Relaxed point defects in Ti4Co2Ge3 (Amm2)

Each is one defect in a periodic cell, named by the atoms that it adds and removes. Nearby atoms may have rearranged, and its site needn't be the most stable one. Unless it was free, the lattice is the bulk crystal's, which may come from another functional.

One Ti vacancy (Co16Ge24Ti31, net moment 2.9 μB), relaxed in r2SCAN:
71
Lattice="-6.8421 0 6.6934 13.6842 0 0 0 11.4947 0" pbc="T T T"
Ge -0.034 0 0.239
Ge 3.455 0 0.239
Co 5.302 1.455 0.84
Co 11.804 1.455 0.84
Co 5.302 10.04 0.84
Co 11.804 10.04 0.84
Co 1.711 1.5 0.888
Co 8.553 1.51 0.875
Co 1.711 9.994 0.888
Co 8.553 9.985 0.875
Ti 1.711 5.747 1.662
Ti 5.128 5.747 1.666
Ti 8.553 5.747 1.663
Ti 11.977 5.747 1.666
Ti -0.005 3.408 1.976
Ti 3.426 3.408 1.976
Ti 6.858 3.435 1.979
Ti 10.247 3.435 1.979
Ti -0.005 8.087 1.976
Ti 3.426 8.087 1.976
Ti 6.858 8.059 1.979
Ti 10.247 8.059 1.979
Ti 6.874 0 2.62
Ti 10.231 0 2.62
Ti -0.009 0 2.814
Ti 3.43 0 2.814
Ge -1.747 1.92 3.304
Ge 1.711 1.886 3.325
Ge 5.168 1.92 3.304
Ge 8.553 1.928 3.326
Ge -1.747 9.574 3.304
Ge 1.711 9.609 3.325
Ge 5.168 9.574 3.304
Ge 8.553 9.567 3.326
Ge -3.412 5.747 3.512
Ge 0.012 5.747 3.499
Ge 3.409 5.747 3.499
Ge 6.833 5.747 3.512
Co -1.687 4.219 4.203
Co 1.711 4.203 4.198
Co 5.108 4.219 4.203
Co 8.553 4.235 4.215
Co -1.687 7.276 4.203
Co 1.711 7.292 4.198
Co 5.108 7.276 4.203
Co 8.553 7.26 4.215
Ti -1.799 0 5.026
Ti 5.22 0 5.026
Ti -5.132 0 5.069
Ti -3.431 2.315 5.322
Ti -0.019 2.344 5.28
Ti 3.44 2.344 5.28
Ti 6.852 2.315 5.322
Ti -3.431 9.18 5.322
Ti -0.019 9.15 5.28
Ti 3.44 9.15 5.28
Ti 6.852 9.18 5.322
Ti -3.417 5.747 6.099
Ti -0.003 5.747 6.09
Ti 3.424 5.747 6.09
Ti 6.838 5.747 6.099
Ge 0.226 0 6.541
Ge 3.195 0 6.541
Ge -5.132 3.795 6.677
Ge -1.709 3.789 6.668
Ge 1.711 3.794 6.655
Ge 5.13 3.789 6.668
Ge -5.132 7.7 6.677
Ge -1.709 7.706 6.668
Ge 1.711 7.701 6.655
Ge 5.13 7.706 6.668
